Relaxed structures from a DFT study of the reaction N-H* + AlMe3 → N-AlMe2* + CH4 (first ligand exchange) on AlN(10-10), with one NH2 on each top Al and one H on each top N

They can include metastable forms and reference structures, such as a clean host or a free molecule. Learned potentials proposed many of the starting structures, and made any amorphous part.

A slab (Al49C3H45N60), relaxed in r2SCAN+rVV10 with the first 72 atoms held:
157
Lattice="10.556 0 0 -4.6852 8.7729 0 0 0 30" pbc="T T F"
H 1.182 0.505 6
H 3.919 1.971 6
H 6.657 3.428 6
H -1.161 4.895 6
H 1.577 6.352 6
H 4.315 7.818 6
H 2.739 0.37 6.476
H 5.476 1.83 6.475
H 8.215 3.294 6.476
H 0.396 4.754 6.476
H 3.135 6.218 6.476
H 5.872 7.679 6.476
N 1.778 0.233 6.77
N 4.515 1.695 6.77
N 7.253 3.156 6.771
N -0.566 4.62 6.77
N 2.173 6.081 6.771
N 4.91 7.544 6.77
H 8.093 1.277 7.665
H 0.274 2.738 7.665
H 3.012 4.201 7.665
H 5.75 5.662 7.665
H -2.068 7.125 7.665
H 0.67 8.586 7.665
Al 1.391 0.721 8.49
Al 4.128 2.183 8.49
Al 6.866 3.645 8.49
Al -0.952 5.107 8.49
Al 1.786 6.569 8.49
Al 4.524 8.031 8.49
N 8.298 0.921 8.607
N 0.48 2.384 8.607
N 3.218 3.846 8.607
N 5.956 5.308 8.607
N -1.863 6.77 8.607
N 0.875 8.232 8.607
N 3.023 0.95 9.423
N 5.761 2.412 9.423
N -2.057 3.875 9.423
N 0.681 5.337 9.423
N 3.418 6.799 9.423
N -4.4 8.261 9.423
Al 6.633 0.752 9.457
Al 9.371 2.214 9.457
Al 1.553 3.676 9.457
Al 4.29 5.138 9.457
Al 7.028 6.6 9.457
Al -0.79 8.062 9.457
Al 0.003 0.001 11.213
N 6.924 0.212 11.232
Al 2.741 1.463 11.213
N -0.894 1.674 11.232
Al 5.479 2.925 11.213
N 1.843 3.136 11.232
Al -2.339 4.387 11.213
N 4.581 4.598 11.232
Al 0.398 5.849 11.213
N -3.237 6.06 11.232
Al 3.136 7.311 11.213
N -0.499 7.522 11.232
Al 5.278 0.001 12.131
N 1.648 0.213 12.116
Al 8.016 1.463 12.131
N 4.386 1.676 12.116
Al 0.198 2.925 12.131
N 7.124 3.138 12.116
Al 2.936 4.387 12.131
N -0.694 4.6 12.116
Al 5.673 5.849 12.131
N 2.043 6.062 12.116
Al -2.145 7.311 12.131
N 4.781 7.524 12.116
Al 1.37 0.733 13.906
N 8.293 0.942 13.92
Al 4.107 2.196 13.907
N 0.476 2.407 13.919
Al 6.844 3.657 13.906
N 3.214 3.869 13.921
Al -0.973 5.117 13.906
N 5.95 5.33 13.921
Al 1.765 6.581 13.903
N -1.865 6.792 13.919
Al 4.504 8.042 13.906
N 0.871 8.255 13.918
Al 6.647 0.733 14.818
N 3.017 0.945 14.809
Al -1.17 2.192 14.82
N 5.752 2.406 14.812
Al 1.569 3.655 14.824
N -2.065 3.866 14.802
Al 4.307 5.115 14.827
N 0.675 5.332 14.803
Al -3.511 6.58 14.821
N 3.409 6.79 14.804
Al -0.776 8.044 14.817
N -4.404 8.254 14.802
Al -0.003 0.024 16.579
N 6.915 0.219 16.61
Al 2.718 1.481 16.587
N -0.892 1.675 16.605
Al 5.475 2.949 16.59
N 1.848 3.137 16.612
Al 8.197 4.402 16.579
N 4.589 4.596 16.619
Al 0.378 5.872 16.575
N -3.233 6.061 16.607
Al 3.12 7.337 16.574
N -0.494 7.535 16.607
N 1.666 0.18 17.439
N 4.39 1.662 17.445
N 7.139 3.107 17.439
N -0.688 4.578 17.408
N 2.05 6.035 17.426
N 4.785 7.51 17.404
Al 8.04 1.439 17.549
Al 0.206 2.908 17.541
Al 5.687 5.844 17.545
Al -2.13 7.277 17.549
Al 0.597 8.768 17.517
Al 2.959 4.361 17.552
H 1.43 0.551 18.371
H 4.202 1.943 18.411
H 6.958 3.507 18.372
H -0.818 4.934 18.361
H 1.916 6.327 18.394
H 4.575 7.818 18.36
N -1.735 6.726 19.248
N 8.304 0.841 19.254
N 0.5 2.386 19.251
N 3.181 4.015 19.316
N 5.996 5.37 19.269
N 0.847 8.323 19.337
H 0.39 7.422 19.509
H 1.851 8.211 19.507
H 9.256 0.835 19.601
H -2.209 5.908 19.613
H 1.39 2.647 19.66
H 3.901 3.491 19.792
H 5.182 5.044 19.776
H 6.475 6.023 19.874
H 7.726 1.199 20.005
H -0.205 2.455 19.972
H 2.56 4.382 20.024
H -1.728 7.408 19.998
H 6.011 2.815 20.112
H 2.518 0.846 20.196
Al 5.028 0.487 21.069
C 3.045 0.656 21.136
C 5.88 2.29 21.064
H 6.866 2.3 21.545
H -2.143 8.577 21.609
H 5.264 2.959 21.681
H 2.81 1.517 21.774
H 2.205 7.872 22.24
H 0.69 6.976 22.261
C 1.12 7.981 22.36
H 0.957 8.279 23.401

A slab (Al49C3H45N60), relaxed in r2SCAN+rVV10 with the first 72 atoms held:
157
Lattice="10.556 0 0 -4.6852 8.7729 0 0 0 30" pbc="T T F"
H 1.182 0.505 6
H 3.919 1.971 6
H 6.657 3.428 6
H -1.161 4.895 6
H 1.577 6.352 6
H 4.315 7.818 6
H 2.739 0.37 6.476
H 5.476 1.83 6.475
H 8.215 3.294 6.476
H 0.396 4.754 6.476
H 3.135 6.218 6.476
H 5.872 7.679 6.476
N 1.778 0.233 6.77
N 4.515 1.695 6.77
N 7.253 3.156 6.771
N -0.566 4.62 6.77
N 2.173 6.081 6.771
N 4.91 7.544 6.77
H 8.093 1.277 7.665
H 0.274 2.738 7.665
H 3.012 4.201 7.665
H 5.75 5.662 7.665
H -2.068 7.125 7.665
H 0.67 8.586 7.665
Al 1.391 0.721 8.49
Al 4.128 2.183 8.49
Al 6.866 3.645 8.49
Al -0.952 5.107 8.49
Al 1.786 6.569 8.49
Al 4.524 8.031 8.49
N 8.298 0.921 8.607
N 0.48 2.384 8.607
N 3.218 3.846 8.607
N 5.956 5.308 8.607
N -1.863 6.77 8.607
N 0.875 8.232 8.607
N 3.023 0.95 9.423
N 5.761 2.412 9.423
N -2.057 3.875 9.423
N 0.681 5.337 9.423
N 3.418 6.799 9.423
N -4.4 8.261 9.423
Al 6.633 0.752 9.457
Al 9.371 2.214 9.457
Al 1.553 3.676 9.457
Al 4.29 5.138 9.457
Al 7.028 6.6 9.457
Al -0.79 8.062 9.457
Al 0.003 0.001 11.213
N 6.924 0.212 11.232
Al 2.741 1.463 11.213
N -0.894 1.674 11.232
Al 5.479 2.925 11.213
N 1.843 3.136 11.232
Al -2.339 4.387 11.213
N 4.581 4.598 11.232
Al 0.398 5.849 11.213
N -3.237 6.06 11.232
Al 3.136 7.311 11.213
N -0.499 7.522 11.232
Al 5.278 0.001 12.131
N 1.648 0.213 12.116
Al 8.016 1.463 12.131
N 4.386 1.676 12.116
Al 0.198 2.925 12.131
N 7.124 3.138 12.116
Al 2.936 4.387 12.131
N -0.694 4.6 12.116
Al 5.673 5.849 12.131
N 2.043 6.062 12.116
Al -2.145 7.311 12.131
N 4.781 7.524 12.116
Al 1.371 0.733 13.905
N 8.294 0.943 13.92
Al 4.108 2.195 13.908
N 0.476 2.406 13.917
Al 6.845 3.657 13.905
N 3.213 3.868 13.921
Al -0.973 5.117 13.906
N 5.951 5.33 13.917
Al 1.765 6.58 13.904
N -1.866 6.792 13.921
Al 4.505 8.043 13.905
N 0.87 8.255 13.918
Al 6.646 0.733 14.818
N 3.015 0.943 14.809
Al -1.168 2.193 14.821
N 5.755 2.407 14.809
Al 1.567 3.653 14.823
N 8.49 3.865 14.803
Al 4.308 5.117 14.823
N 0.675 5.331 14.803
Al -3.513 6.578 14.822
N 3.411 6.792 14.802
Al -0.775 8.044 14.819
N -4.403 8.255 14.804
Al -0.01 0.023 16.579
N 6.915 0.216 16.611
Al 2.73 1.485 16.588
N -0.886 1.678 16.608
Al 5.464 2.946 16.587
N 1.841 3.13 16.61
Al -2.352 4.409 16.578
N 4.591 4.599 16.61
Al 0.379 5.869 16.576
N 7.315 6.058 16.608
Al 3.127 7.337 16.575
N -0.495 7.534 16.613
N 1.658 0.189 17.437
N 4.397 1.654 17.441
N 7.137 3.115 17.436
N -0.689 4.581 17.419
N 2.054 6.04 17.409
N 4.791 7.51 17.418
Al 8.04 1.432 17.538
Al 2.952 4.358 17.536
Al -2.131 7.276 17.54
Al 0.596 8.771 17.528
Al 0.209 2.918 17.557
Al 5.675 5.839 17.557
H 1.48 0.458 18.407
H 4.173 2.071 18.362
H 7.009 3.408 18.407
H -0.864 4.987 18.352
H 1.927 6.278 18.393
H 4.552 7.879 18.352
N 8.335 0.821 19.234
N 3.242 3.825 19.233
N -1.782 6.691 19.236
N 0.358 2.559 19.326
N 5.883 5.529 19.329
N 0.858 8.293 19.35
H 0.418 7.385 19.521
H 1.86 8.16 19.513
H 9.237 1.152 19.576
H -2.567 6.141 19.586
H 1.051 2.028 19.834
H 2.465 3.546 19.814
H 3.931 4.309 19.791
H 5.986 4.667 19.845
H 2.745 1.022 19.924
H 5.864 2.681 19.915
H 7.672 1.044 19.967
H -0.159 3.108 20
H 5.684 6.262 19.997
H -1.586 7.368 19.963
C 3.041 0.777 20.95
C 5.897 2.305 20.943
Al 5.017 0.516 21.046
H 6.928 2.384 21.301
H -2.282 8.734 21.302
H 5.302 3.004 21.543
H 2.791 1.656 21.556
H 0.547 7.053 22.354
H 2.089 7.897 22.36
C 1.005 8.047 22.422
H 0.805 8.406 23.437

A slab (Al49C3H45N60), relaxed in r2SCAN+rVV10 with the first 72 atoms held:
157
Lattice="10.556 0 0 -4.6852 8.7729 0 0 0 30" pbc="T T F"
H 1.182 0.505 6
H 3.919 1.971 6
H 6.657 3.428 6
H -1.161 4.895 6
H 1.577 6.352 6
H 4.315 7.818 6
H 2.739 0.37 6.476
H 5.476 1.83 6.475
H 8.215 3.294 6.476
H 0.396 4.754 6.476
H 3.135 6.218 6.476
H 5.872 7.679 6.476
N 1.778 0.233 6.77
N 4.515 1.695 6.77
N 7.253 3.156 6.771
N -0.566 4.62 6.77
N 2.173 6.081 6.771
N 4.91 7.544 6.77
H 8.093 1.277 7.665
H 0.274 2.738 7.665
H 3.012 4.201 7.665
H 5.75 5.662 7.665
H -2.068 7.125 7.665
H 0.67 8.586 7.665
Al 1.391 0.721 8.49
Al 4.128 2.183 8.49
Al 6.866 3.645 8.49
Al -0.952 5.107 8.49
Al 1.786 6.569 8.49
Al 4.524 8.031 8.49
N 8.298 0.921 8.607
N 0.48 2.384 8.607
N 3.218 3.846 8.607
N 5.956 5.308 8.607
N -1.863 6.77 8.607
N 0.875 8.232 8.607
N 3.023 0.95 9.423
N 5.761 2.412 9.423
N -2.057 3.875 9.423
N 0.681 5.337 9.423
N 3.418 6.799 9.423
N -4.4 8.261 9.423
Al 6.633 0.752 9.457
Al 9.371 2.214 9.457
Al 1.553 3.676 9.457
Al 4.29 5.138 9.457
Al 7.028 6.6 9.457
Al -0.79 8.062 9.457
Al 0.003 0.001 11.213
N 6.924 0.212 11.232
Al 2.741 1.463 11.213
N -0.894 1.674 11.232
Al 5.479 2.925 11.213
N 1.843 3.136 11.232
Al -2.339 4.387 11.213
N 4.581 4.598 11.232
Al 0.398 5.849 11.213
N -3.237 6.06 11.232
Al 3.136 7.311 11.213
N -0.499 7.522 11.232
Al 5.278 0.001 12.131
N 1.648 0.213 12.116
Al 8.016 1.463 12.131
N 4.386 1.676 12.116
Al 0.198 2.925 12.131
N 7.124 3.138 12.116
Al 2.936 4.387 12.131
N -0.694 4.6 12.116
Al 5.673 5.849 12.131
N 2.043 6.062 12.116
Al -2.145 7.311 12.131
N 4.781 7.524 12.116
Al 1.37 0.731 13.905
N 8.29 0.943 13.921
Al 4.108 2.194 13.903
N 0.476 2.406 13.919
Al 6.846 3.656 13.905
N 3.214 3.87 13.919
Al -0.971 5.121 13.905
N 5.951 5.331 13.919
Al 1.765 6.58 13.909
N -1.863 6.795 13.92
Al 4.499 8.043 13.904
N 0.873 8.253 13.924
Al 6.649 0.727 14.83
N 3.02 0.941 14.798
Al -1.172 2.196 14.817
N 5.754 2.401 14.8
Al 1.568 3.656 14.821
N -2.061 3.871 14.799
Al 4.306 5.12 14.82
N 0.673 5.331 14.814
Al -3.511 6.584 14.818
N 3.408 6.795 14.817
Al -0.771 8.04 14.827
N 6.142 8.253 14.796
Al -0.015 0.027 16.569
N 6.926 0.211 16.637
Al 2.722 1.485 16.57
N 9.648 1.676 16.602
Al 5.46 2.948 16.569
N 1.846 3.145 16.607
Al -2.352 4.42 16.571
N 4.586 4.607 16.604
Al 0.384 5.857 16.594
N -3.222 6.076 16.604
Al 3.122 7.33 16.596
N -0.483 7.518 16.625
N 1.648 0.195 17.39
N 4.393 1.65 17.422
N 7.122 3.142 17.4
N -0.689 4.564 17.443
N 2.049 6.038 17.448
N 4.792 7.506 17.436
Al 8.015 1.485 17.54
Al 0.216 2.88 17.546
Al 2.961 4.361 17.542
Al 5.705 5.823 17.539
Al -2.135 7.325 17.544
Al 0.6 8.753 17.549
H 1.427 0.607 18.316
H 6.894 3.511 18.336
H 4.158 2.024 18.353
H -0.881 4.867 18.403
H 1.9 6.316 18.421
H 4.676 7.797 18.409
N 0.596 2.248 19.204
N 3.328 3.839 19.248
N 6.101 5.3 19.241
N 8.08 1.248 19.34
N -1.855 7.002 19.298
N 0.868 8.488 19.413
H 7.033 5.587 19.536
H 6.269 0.447 19.592
H 4.284 3.967 19.56
H 1.428 2.557 19.689
H -1.009 6.67 19.736
H 4.684 0.065 19.821
H 8.484 0.487 19.866
H -0.137 2.073 19.875
H 8.056 2.059 19.944
H 3.771 6.84 19.912
H 2.732 4.126 20.015
H 0.579 4.921 19.965
H 5.476 5.51 20.01
H -2.453 7.375 20.023
C 0.55 5.496 20.897
C 3.372 7.065 20.907
Al 1.392 7.307 20.977
H -0.481 5.445 21.262
H 3.949 7.9 21.32
H 3.63 6.196 21.524
H 1.133 4.899 21.613
H -0.363 8.561 22.428
H 5.86 0.636 22.494
C 0.723 8.41 22.471
H 0.926 7.958 23.447

A slab (Al49C3H45N60), relaxed in r2SCAN+rVV10 with the first 72 atoms held:
157
Lattice="10.556 0 0 -4.6852 8.7729 0 0 0 30" pbc="T T F"
H 1.182 0.505 6
H 3.92 1.971 6
H 6.657 3.428 6
H -1.161 4.895 6
H 1.577 6.352 6
H 4.315 7.818 6
H 2.739 0.37 6.476
H 5.476 1.83 6.475
H 8.215 3.294 6.476
H 0.396 4.754 6.476
H 3.135 6.218 6.476
H 5.872 7.679 6.476
N 1.778 0.233 6.77
N 4.515 1.695 6.77
N 7.253 3.156 6.77
N -0.566 4.62 6.77
N 2.173 6.081 6.771
N 4.91 7.544 6.77
H 8.093 1.277 7.665
H 0.274 2.738 7.665
H 3.012 4.201 7.665
H 5.75 5.662 7.665
H -2.068 7.125 7.665
H 0.67 8.586 7.665
Al 1.391 0.721 8.49
Al 4.128 2.183 8.49
Al 6.866 3.645 8.49
Al -0.952 5.107 8.49
Al 1.786 6.569 8.49
Al 4.524 8.031 8.49
N 8.298 0.921 8.608
N 0.48 2.384 8.607
N 3.218 3.846 8.607
N 5.956 5.308 8.607
N -1.863 6.77 8.607
N 0.875 8.232 8.607
N 3.023 0.95 9.423
N 5.761 2.412 9.423
N -2.057 3.875 9.423
N 0.681 5.337 9.423
N 3.418 6.799 9.423
N -4.4 8.261 9.423
Al 6.633 0.752 9.457
Al 9.371 2.214 9.457
Al 1.553 3.676 9.457
Al 4.29 5.138 9.457
Al 7.028 6.6 9.457
Al -0.79 8.062 9.457
Al 0.003 0.001 11.213
N 6.924 0.212 11.232
Al 2.741 1.463 11.213
N -0.894 1.674 11.232
Al 5.479 2.925 11.213
N 1.844 3.136 11.232
Al -2.339 4.387 11.213
N 4.581 4.598 11.232
Al 0.398 5.849 11.213
N -3.237 6.06 11.232
Al 3.136 7.311 11.213
N -0.499 7.522 11.232
Al 5.278 0.001 12.131
N 1.648 0.214 12.116
Al 8.016 1.463 12.131
N 4.386 1.676 12.116
Al 0.198 2.925 12.131
N 7.124 3.138 12.116
Al 2.936 4.387 12.131
N -0.694 4.6 12.116
Al 5.673 5.849 12.131
N 2.043 6.062 12.116
Al -2.145 7.311 12.131
N 4.781 7.524 12.116
Al 1.37 0.733 13.908
N 8.294 0.944 13.918
Al 4.107 2.194 13.906
N 0.476 2.406 13.921
Al 6.845 3.656 13.906
N 3.213 3.868 13.918
Al -0.972 5.118 13.904
N 5.952 5.33 13.921
Al 1.767 6.58 13.905
N -1.867 6.793 13.919
Al 4.503 8.044 13.905
N 0.87 8.254 13.921
Al 6.65 0.731 14.822
N 3.018 0.945 14.81
Al 9.385 2.19 14.823
N 5.753 2.404 14.804
Al 1.571 3.655 14.824
N -2.063 3.869 14.803
Al 4.304 5.116 14.822
N 0.673 5.33 14.802
Al -3.513 6.582 14.819
N 3.415 6.792 14.803
Al -0.777 8.043 14.819
N -4.408 8.254 14.81
Al -0.008 0.022 16.588
N 6.931 0.215 16.607
Al 2.726 1.483 16.588
N 9.659 1.668 16.611
Al 5.465 2.946 16.579
N 1.853 3.136 16.61
Al 8.197 4.407 16.575
N 4.577 4.595 16.608
Al 0.39 5.874 16.575
N -3.233 6.071 16.613
Al 3.122 7.333 16.578
N -0.508 7.526 16.612
N 1.659 0.191 17.442
N 4.399 1.652 17.436
N 7.129 3.118 17.42
N -0.684 4.578 17.407
N 2.054 6.046 17.419
N 4.791 7.499 17.436
Al 0.214 2.896 17.536
Al 5.686 5.813 17.539
Al -2.142 7.307 17.529
Al 0.616 8.742 17.539
Al 8.027 1.454 17.557
Al 2.937 4.375 17.557
H 1.436 0.609 18.364
H 4.276 1.95 18.407
H 6.956 3.523 18.354
H -0.812 4.818 18.39
H 1.814 6.416 18.352
H 4.614 7.768 18.406
N 0.497 2.362 19.234
N 6.031 5.23 19.235
N 0.908 8.127 19.235
N 8.172 1.095 19.327
N 3.151 4.054 19.327
N -1.888 6.827 19.353
H -2.333 5.921 19.52
H -0.887 6.69 19.521
H 5.254 4.665 19.58
H 1.808 8.461 19.581
H 8.854 0.552 19.838
H -0.287 2.071 19.799
H 1.167 2.856 19.806
H 3.216 3.184 19.836
H 3.123 1.212 19.91
H 5.867 8.324 19.914
H 7.653 1.644 19.999
H 2.976 4.789 20
H 6.216 5.906 19.967
H 0.242 8.347 19.965
C 3.15 0.839 20.939
C 6.162 8.089 20.943
Al -2.419 7.825 21.045
H 4.179 0.918 21.301
H 5.52 7.28 21.304
H 0.044 0.202 21.539
H 2.554 1.542 21.533
H -2.231 5.603 22.379
H -0.675 6.423 22.367
C -1.757 6.591 22.434
H -1.947 6.965 23.445

A slab (Al48H36N60), relaxed in r2SCAN+rVV10 with the first 72 atoms held:
144
Lattice="10.556 0 0 -4.6852 8.7729 0 0 0 30" pbc="T T F"
H 1.182 0.505 6
H 3.92 1.971 6
H 6.657 3.428 6
H -1.161 4.895 6
H 1.577 6.352 6
H 4.315 7.818 6
H 2.739 0.37 6.476
H 5.476 1.83 6.475
H 8.215 3.294 6.476
H 0.396 4.754 6.476
H 3.135 6.218 6.476
H 5.872 7.679 6.476
N 1.778 0.233 6.77
N 4.515 1.695 6.77
N 7.253 3.156 6.77
N -0.566 4.62 6.77
N 2.173 6.081 6.771
N 4.91 7.544 6.77
H 8.093 1.277 7.665
H 0.274 2.738 7.665
H 3.012 4.201 7.665
H 5.75 5.662 7.665
H -2.068 7.125 7.665
H 0.67 8.586 7.665
Al 1.391 0.721 8.49
Al 4.128 2.183 8.49
Al 6.866 3.645 8.49
Al -0.952 5.107 8.49
Al 1.786 6.569 8.49
Al 4.524 8.031 8.49
N 8.298 0.921 8.608
N 0.48 2.384 8.607
N 3.218 3.846 8.607
N 5.956 5.308 8.607
N -1.863 6.77 8.607
N 0.875 8.232 8.607
N 3.023 0.95 9.423
N 5.761 2.412 9.423
N -2.057 3.875 9.423
N 0.681 5.337 9.423
N 3.418 6.799 9.423
N -4.4 8.261 9.423
Al 6.633 0.752 9.457
Al 9.371 2.214 9.457
Al 1.553 3.676 9.457
Al 4.29 5.138 9.457
Al 7.028 6.6 9.457
Al -0.79 8.062 9.457
Al 0.003 0.001 11.213
N 6.924 0.212 11.232
Al 2.741 1.463 11.213
N -0.894 1.674 11.232
Al 5.479 2.925 11.213
N 1.844 3.136 11.232
Al -2.339 4.387 11.213
N 4.581 4.598 11.232
Al 0.398 5.849 11.213
N -3.237 6.06 11.232
Al 3.136 7.311 11.213
N -0.499 7.522 11.232
Al 5.278 0.001 12.131
N 1.648 0.214 12.116
Al 8.016 1.463 12.131
N 4.386 1.676 12.116
Al 0.198 2.925 12.131
N 7.124 3.138 12.116
Al 2.936 4.387 12.131
N -0.694 4.6 12.116
Al 5.673 5.849 12.131
N 2.043 6.062 12.116
Al -2.145 7.311 12.131
N 4.781 7.524 12.116
Al 1.369 0.734 13.905
N 8.294 0.944 13.921
Al 4.108 2.195 13.906
N 0.475 2.406 13.921
Al 6.846 3.656 13.906
N 3.213 3.867 13.921
Al -0.972 5.118 13.906
N 5.95 5.329 13.919
Al 1.766 6.581 13.906
N -1.867 6.792 13.919
Al 4.503 8.043 13.906
N 0.871 8.255 13.919
Al 6.648 0.73 14.822
N 3.015 0.944 14.805
Al -1.169 2.193 14.825
N 5.754 2.405 14.805
Al 1.568 3.655 14.825
N -2.064 3.867 14.803
Al 4.306 5.117 14.822
N 0.675 5.33 14.803
Al -3.514 6.58 14.819
N 3.412 6.792 14.806
Al -0.775 8.043 14.819
N -4.405 8.256 14.806
Al 10.542 0.02 16.581
N 6.926 0.213 16.611
Al 2.73 1.487 16.58
N -0.891 1.674 16.617
Al 5.461 2.943 16.581
N 1.842 3.135 16.616
Al -2.355 4.409 16.578
N 4.58 4.599 16.611
Al 0.386 5.873 16.578
N 7.312 6.063 16.606
Al 3.128 7.334 16.582
N -0.495 7.53 16.605
N 1.66 0.19 17.426
N 4.391 1.651 17.431
N 7.13 3.119 17.424
N -0.682 4.576 17.42
N 2.055 6.045 17.425
N 4.796 7.505 17.432
Al 8.024 1.444 17.547
Al 0.204 2.911 17.549
Al 2.948 4.369 17.548
Al 5.678 5.828 17.545
Al -2.125 7.274 17.529
Al 0.608 8.758 17.544
H -0.904 4.987 18.339
H 1.531 0.443 18.406
H 4.211 2.046 18.366
H 6.985 3.483 18.372
H 1.832 6.365 18.374
H 4.57 7.877 18.367
N -1.855 6.763 19.242
N 8.337 0.913 19.27
N 0.39 2.564 19.331
N 3.211 3.801 19.267
N 5.939 5.298 19.273
N 0.892 8.251 19.276
H 9.156 1.381 19.65
H 2.379 3.339 19.627
H 5.393 4.52 19.621
H 1.839 8.243 19.63
H 0.742 1.753 19.817
H -2.48 6.158 19.752
H -1.007 6.949 19.756
H 7.593 1.03 19.946
H 0.065 3.225 20.023
H 3.497 4.478 19.962
H 6.006 5.978 20.019
H 0.293 8.587 20.019

A slab (Al49C2H41N60), relaxed in r2SCAN+rVV10 with the first 72 atoms held:
152
Lattice="10.556 0 0 -4.6852 8.7729 0 0 0 30" pbc="T T F"
H 1.182 0.505 6
H 3.919 1.971 6
H 6.657 3.428 6
H -1.161 4.895 6
H 1.577 6.352 6
H 4.315 7.818 6
H 2.739 0.37 6.476
H 5.476 1.83 6.475
H 8.215 3.294 6.476
H 0.396 4.754 6.475
H 3.135 6.218 6.476
H 5.872 7.679 6.476
N 1.778 0.233 6.77
N 4.515 1.695 6.77
N 7.253 3.156 6.771
N -0.566 4.62 6.77
N 2.173 6.081 6.771
N 4.91 7.544 6.77
H 8.093 1.277 7.665
H 0.274 2.738 7.665
H 3.012 4.201 7.665
H 5.75 5.662 7.665
H -2.068 7.125 7.665
H 0.67 8.586 7.665
Al 1.391 0.721 8.49
Al 4.128 2.183 8.49
Al 6.866 3.645 8.49
Al -0.952 5.107 8.49
Al 1.786 6.569 8.49
Al 4.524 8.031 8.49
N 8.298 0.921 8.607
N 0.48 2.384 8.607
N 3.218 3.846 8.607
N 5.956 5.308 8.607
N -1.863 6.77 8.607
N 0.875 8.232 8.607
N 3.023 0.95 9.423
N 5.761 2.412 9.423
N -2.057 3.875 9.423
N 0.681 5.337 9.423
N 3.418 6.799 9.423
N -4.4 8.261 9.423
Al 6.633 0.752 9.457
Al 9.371 2.214 9.457
Al 1.553 3.676 9.457
Al 4.29 5.138 9.457
Al 7.028 6.6 9.457
Al -0.79 8.062 9.457
Al 0.003 0.001 11.213
N 6.924 0.212 11.232
Al 2.741 1.463 11.213
N -0.894 1.674 11.232
Al 5.479 2.925 11.213
N 1.843 3.136 11.232
Al -2.339 4.387 11.213
N 4.581 4.598 11.232
Al 0.398 5.849 11.213
N -3.237 6.06 11.232
Al 3.136 7.311 11.213
N -0.499 7.522 11.232
Al 5.278 0.001 12.131
N 1.648 0.213 12.116
Al 8.016 1.463 12.131
N 4.386 1.676 12.116
Al 0.198 2.925 12.131
N 7.124 3.138 12.116
Al 2.936 4.387 12.131
N -0.694 4.6 12.116
Al 5.673 5.849 12.131
N 2.043 6.062 12.116
Al -2.145 7.311 12.131
N 4.781 7.524 12.116
Al 1.369 0.732 13.904
N 8.294 0.942 13.917
Al 4.109 2.193 13.902
N 0.475 2.407 13.921
Al 6.847 3.657 13.904
N 3.214 3.867 13.919
Al -0.966 5.122 13.91
N 5.951 5.331 13.921
Al 1.766 6.58 13.911
N -1.866 6.791 13.917
Al 4.497 8.039 13.909
N 0.872 8.253 13.92
Al 6.654 0.726 14.818
N 3.017 0.939 14.796
Al 9.382 2.194 14.818
N 5.757 2.403 14.796
Al 1.566 3.661 14.82
N -2.06 3.871 14.8
Al 4.302 5.122 14.82
N 0.677 5.335 14.822
Al -3.511 6.583 14.818
N 3.406 6.793 14.822
Al -0.774 8.034 14.818
N 6.145 8.253 14.8
Al 10.535 0.024 16.57
N 6.933 0.2 16.61
Al 2.726 1.493 16.565
N 9.643 1.671 16.609
Al 5.459 2.953 16.565
N 1.837 3.147 16.607
Al -2.349 4.419 16.57
N 4.578 4.611 16.608
Al 0.433 5.867 16.622
N -3.221 6.076 16.609
Al 3.099 7.29 16.622
N -0.492 7.51 16.609
N 1.645 0.209 17.4
N 4.404 1.639 17.397
N 7.127 3.137 17.4
N -0.684 4.578 17.43
N 4.792 7.502 17.43
Al 7.998 1.465 17.536
Al 0.206 2.888 17.53
Al 2.941 4.378 17.54
Al 5.7 5.823 17.53
Al -2.135 7.329 17.536
Al 0.602 8.758 17.486
N 2.046 6.054 17.572
H 1.469 0.612 18.334
H 4.182 2.056 18.316
H 6.89 3.507 18.334
H -0.835 4.847 18.403
H 4.651 7.777 18.403
N 0.458 2.276 19.235
N 3.291 3.725 19.201
N 6.071 5.275 19.235
N 8.026 1.176 19.334
N -1.909 7.146 19.335
N 0.889 8.223 19.263
Al 1.81 6.497 19.449
H -0.35 1.765 19.582
H 6.946 5.661 19.579
H 6.14 0.174 19.712
H 2.656 3.166 19.748
H 4.11 3.946 19.746
H -0.026 8.159 19.715
H 8.309 0.363 19.86
H -1.392 6.457 19.86
H 8.029 1.971 19.96
H 0.724 2.913 19.973
H 5.394 5.411 19.974
H -2.572 7.585 19.96
H -0.243 4.839 20.275
H 4.329 7.282 20.275
C 0.617 5.416 20.629
C 3.373 6.887 20.628
H 1.247 4.701 21.171
H 3.616 5.966 21.17
H 0.232 6.101 21.397
H 3.017 7.587 21.397
